Relaxed structures from a DFT study of gaseous PhCN; name: benzonitrile

They can include metastable forms and fragments. An ion may have rearranged or come apart. Learned potentials proposed many of the starting structures.

The neutral form of the molecule with SMILES N#Cc1ccccc1 (7 C, 5 H and 1 N atoms, singlet), relaxed in ωB97X-D3(BJ):
13
pbc="F F F"
N 3.511 0.596 0.832
C 2.405 0.408 0.57
C 1.016 0.172 0.241
C 0.244 -0.681 1.043
C -1.093 -0.905 0.721
C -1.659 -0.281 -0.393
C -0.889 0.569 -1.191
C 0.449 0.799 -0.878
H 0.697 -1.163 1.912
H -1.697 -1.57 1.343
H -2.709 -0.459 -0.642
H -1.334 1.055 -2.063
H 1.061 1.462 -1.494

The cation of the molecule with SMILES N#Cc1ccccc1 (7 C, 5 H and 1 N atoms, charge +1, doublet), relaxed in ωB97X-D3(BJ):
13
pbc="F F F"
N 3.628 0.128 -0.137
C 2.47 0.087 -0.093
C 1.056 0.037 -0.039
C 0.305 1.265 -0.096
C -1.063 1.207 -0.044
C -1.707 -0.06 0.064
C -0.969 -1.279 0.12
C 0.4 -1.24 0.069
H 0.84 2.215 -0.179
H -1.664 2.118 -0.083
H -2.801 -0.099 0.105
H -1.5 -2.23 0.203
H 1.005 -2.149 0.109

The anion of the molecule with SMILES N#Cc1ccccc1 (7 C, 5 H and 1 N atoms, charge -1, doublet), relaxed in ωB97X-D3(BJ):
13
pbc="F F F"
N 3.542 0.606 0.841
C 2.416 0.413 0.574
C 1.068 0.182 0.253
C 0.235 -0.697 1.053
C -1.086 -0.913 0.726
C -1.693 -0.289 -0.402
C -0.884 0.576 -1.194
C 0.44 0.812 -0.892
H 0.674 -1.192 1.926
H -1.683 -1.584 1.357
H -2.743 -0.469 -0.652
H -1.323 1.072 -2.069
H 1.036 1.483 -1.52

The neutral form of the molecule with SMILES N#Cc1[c]cccc1 (7 C, 4 H and 1 N atoms, doublet), relaxed in ωB97X-D3(BJ):
12
pbc="F F F"
N 3.738 0.063 -0.025
C 2.589 0.108 -0.03
C 1.15 0.139 -0.032
C 0.439 1.297 -0.255
C -0.925 1.403 -0.271
C -1.643 0.228 -0.039
C -0.979 -0.972 0.195
C 0.407 -1.027 0.199
H -1.429 2.345 -0.453
H -2.728 0.255 -0.041
H -1.548 -1.877 0.375
H 0.929 -1.96 0.378

The cation of the molecule with SMILES N#Cc1[c]cccc1 (7 C, 4 H and 1 N atoms, charge +1, singlet), relaxed in ωB97X-D3(BJ):
12
pbc="F F F"
N 3.78 0.141 -0.034
C 2.632 0.131 -0.031
C 1.208 0.106 -0.024
C 0.321 1.087 -0.209
C -0.939 1.451 -0.275
C -1.646 0.229 -0.04
C -0.989 -0.972 0.188
C 0.398 -1.047 0.198
H -1.406 2.411 -0.456
H -2.729 0.306 -0.053
H -1.568 -1.87 0.361
H 0.938 -1.973 0.375

The anion of the molecule with SMILES N#Cc1[c]cccc1 (7 C, 4 H and 1 N atoms, charge -1, singlet), relaxed in ωB97X-D3(BJ):
12
pbc="F F F"
N 3.405 -0.289 -1.415
C 2.354 -0.082 -0.984
C 1.026 0.123 -0.437
C 0.541 1.444 -0.306
C -0.767 1.46 0.241
C -1.491 0.331 0.607
C -0.943 -0.944 0.449
C 0.331 -1.047 -0.08
H -1.257 2.425 0.392
H -2.494 0.433 1.022
H -1.499 -1.833 0.733
H 0.793 -2.022 -0.221
